Relaxed structures: CaSnO3/AgNbO3 on La0.5Y0.5ScO3(001)

Each layer is strained to the substrate's lattice, and an alloy is one ordered cell. In a superlattice, the layers' middles were held while the interfaces relaxed.

Bulk AgNbO3, strained in its (001) plane, started from a⁻a⁻c⁺ tilts (AgNbO3), relaxed in r2SCAN:
{"group": "Pnma", "cell": {"a": 5.653, "b": 7.77, "c": 5.653}, "sites": [["Ag", "4c", 0, 0.75, 0.4962], ["Nb", "4a", 0, 0, 0], ["O", "4c", 0.0001, 0.25, 0.069], ["O", "8d", 0.2496, 0.0342, 0.7497]]}

Bulk AgNbO3, strained in its (001) plane, started from a⁻a⁻c⁻ tilts (AgNbO3), relaxed in r2SCAN:
{"group": "C2/c", "cell": {"a": 9.573, "b": 5.653, "c": 5.653, "beta": 125.7}, "sites": [["Ag", "4e", 0, 0.2533, 0.75], ["Nb", "4d", 0.25, 0.25, 0.5], ["O", "4e", 0, 0.1827, 0.25], ["O", "8f", 0.2166, 0.4901, 0.7266]]}

A superlattice of the two layers (11 Ag, 13 Ca, 11 Nb, 72 O and 13 Sn atoms), relaxed in r2SCAN:
120
Lattice="5.653 0 0 0 5.653 0 0 0 46.8626" pbc="T T T"
Sn 2.83 2.795 0.009
Nb 5.624 5.618 0.035
O 4.005 1.033 0.226
O 4.562 3.913 0.22
Ag 0.009 2.709 1.94
O 0.399 5.651 1.943
O 2.403 2.819 1.981
Ag 2.801 5.528 1.952
O 4.389 1.527 3.622
O 4.112 4.356 3.623
Nb 2.852 2.572 3.873
Nb 5.633 5.407 3.904
O 1.594 1.215 4.172
O 1.239 4.056 4.166
O 5.273 0.035 5.828
O 3.199 2.862 5.827
Ag 0.018 2.724 5.856
Ag 2.803 5.547 5.86
O 1.411 1.415 7.504
O 1.415 4.242 7.504
Nb 0 0 7.77
Nb 2.826 2.826 7.77
O 4.238 1.411 8.036
O 4.242 4.238 8.036
O 0.39 0.001 9.713
Ag 2.848 0 9.713
O 2.437 2.827 9.713
Ag 5.631 2.826 9.713
O 4.238 1.411 11.389
O 4.242 4.238 11.389
Nb 0 0 11.655
Nb 2.826 2.826 11.655
O 1.411 1.415 11.921
O 1.415 4.242 11.921
Ag 2.805 0 13.598
Ag 0.022 2.827 13.598
O 3.216 2.826 13.598
O 5.263 5.652 13.598
O 1.538 1.274 15.254
O 1.284 4.099 15.271
Nb 0.018 0.204 15.536
Nb 2.808 3.029 15.531
O 4.397 1.555 15.806
O 4.076 4.379 15.805
Ag 2.807 0.092 17.426
Ag 0.035 2.895 17.446
O 2.441 2.726 17.474
O 0.372 5.588 17.473
O 4.411 4.016 19.087
O 4.062 1.152 19.195
Nb 5.629 0.143 19.423
Nb 2.871 3.002 19.401
O 1.273 1.47 19.726
O 1.676 4.408 19.725
O 3.267 2.672 21.284
O 5.183 5.442 21.299
Ca 2.81 0.297 21.395
Ag 0.033 2.949 21.433
O 1.223 1.615 22.898
O 1.813 4.577 22.985
Sn 2.843 2.833 23.321
Sn 0.048 5.602 23.313
O 4.009 1.146 23.641
O 4.501 4.002 23.798
Ca 2.904 5.385 25.238
O 0.587 0.208 25.284
Ca 5.599 2.536 25.284
O 2.253 3.014 25.283
O 3.977 1.141 26.804
O 4.533 3.953 26.841
Sn 2.835 2.819 27.245
Sn 0.007 5.642 27.245
O 1.148 1.666 27.669
O 1.693 4.493 27.67
Ca 2.763 0.266 29.206
O 3.414 2.6 29.211
Ca 0.066 3.093 29.199
O 5.07 5.435 29.21
O 1.137 1.681 30.754
O 1.69 4.507 30.754
Sn 0 0 31.173
Sn 2.826 2.826 31.173
O 3.963 1.146 31.593
O 4.516 3.972 31.593
O 0.585 0.217 33.135
Ca 5.59 2.555 33.135
O 2.241 3.044 33.135
Ca 2.889 5.381 33.135
O 3.963 1.146 34.676
O 4.516 3.972 34.676
Sn 0 0 35.096
Sn 2.826 2.826 35.096
O 1.137 1.681 35.515
O 1.69 4.507 35.515
Ca 2.764 0.272 37.057
O 3.412 2.609 37.057
Ca 0.063 3.098 37.057
O 5.068 5.436 37.057
O 1.135 1.674 38.602
O 1.69 4.5 38.603
Sn 2.826 2.817 39.019
Sn 5.652 5.645 39.018
O 3.964 1.138 39.445
O 4.513 3.965 39.449
O 0.584 0.197 40.981
Ca 5.587 2.536 40.987
O 2.242 3.023 40.983
Ca 2.889 5.361 40.983
O 3.96 1.109 42.538
O 4.518 3.937 42.552
Sn 2.816 2.79 42.944
Sn 0.006 5.621 42.94
O 1.126 1.655 43.364
O 1.695 4.482 43.362
Ca 2.775 0.202 44.935
O 3.379 2.576 44.906
Ca 0.047 3.045 44.936
O 5.136 5.442 44.926
O 1.193 1.474 46.442
O 1.571 4.369 46.421
